ZnAlNSe (R3m)

ZnAlNSe was derived from ZnAlPSe (R3m; itself a constructed crystal) by replacing P by N.

How was it computed?
We optimised the atoms and lattice with plane-wave r2SCAN in our DFT code, keeping the symmetry. For comparison we relaxed it with the hybrid HSE06 (VASP), PBEsol (our DFT code) and PBEsol+U (VASP; U = 5 eV on Zn d).

Computing times, on virtual CPUs of a shared AMD EPYC server
Method | k-points | One run
r2SCAN (our DFT code) | 8×8×8 | 31 s on 1 CPU
PBEsol (our DFT code) | 8×8×8 | 18 s on 1 CPU
PBEsol+U (VASP) | 8×8×8 | not given
r2SCAN+SOC (our DFT code) | 8×8×8 | 48 s on 1 CPU
HSE06 (VASP) | 5×5×5 | not given
RPA@r2SCAN (VASP) | n/a | not given
One run is the wall time to compute the 4-atom cell from scratch, at fixed geometry with those k-points, plus any analysis of its bands, orbitals and charges, which differs between methods. Semilocal runs correct the energies, forces and stresses of HSE06 (VASP) for a coarse k-mesh, and a single run's time leaves them out. The RPA's time for a cell covers about twenty starts of its program, on the primitive cell and several k-meshes, which count as one run.

The HSE06 k-mesh is coarse, which can put its gap about 0.1 eV off.

Where are the atoms?
data_ZnAlNSe
_symmetry_space_group_name_H-M 'R3m'
_symmetry_Int_Tables_number 160
_cell_length_a 3.434
_cell_length_b 3.434
_cell_length_c 18.29
_cell_angle_alpha 90
_cell_angle_beta 90
_cell_angle_gamma 120
loop_
_atom_site_label
_atom_site_fract_x
_atom_site_fract_y
_atom_site_fract_z
Al1 0 0 0.5209
N1 0 0 0.8771
Zn1 0 0 0.9856
Se1 0 0 0.3881

Al has 3 N at 2.03 and 1 Se at 2.43 Å; Zn has 1 N at 1.98 and 3 Se at 2.35 Å.

What does the calculation predict?
Property | r2SCAN | HSE06 | PBEsol | PBEsol+U
Band gap (eV) | 0.00 | 0.34 | 0.00 | 0.00
Formation energy (eV/atom) | −0.714 | −0.664 | −0.603 | n/a
Volume per atom (Å³) | 15.57 | 15.59 | 15.46 | 15.26
Bulk modulus (GPa) | 114 | n/a | 110 | n/a
Harmonic-mean electron mass (m_e) | n/a | 0.144 | n/a | n/a
Harmonic-mean hole mass (m_e) | n/a | 0.26 | n/a | n/a
Shear modulus (GPa) | 58 | n/a | 49 | n/a
Debye temperature from elasticity (K) | 454 | n/a | 421 | n/a
Highest TO phonon at Γ (cm⁻¹) | n/a | n/a | 522 | 530

It has no band gap in r2SCAN.

What is known of its stability?
At 0 K, PBEsol finds no imaginary vibration at the zone centre. The RPA's numerical error is about 5 meV per atom in a crystal with a clear gap and 15 in one without, or at times three times that, so it doesn't resolve smaller differences. In RPA@r2SCAN (VASP), at the r2SCAN geometry, this crystal's formation energy from the elements is −0.754 eV/atom.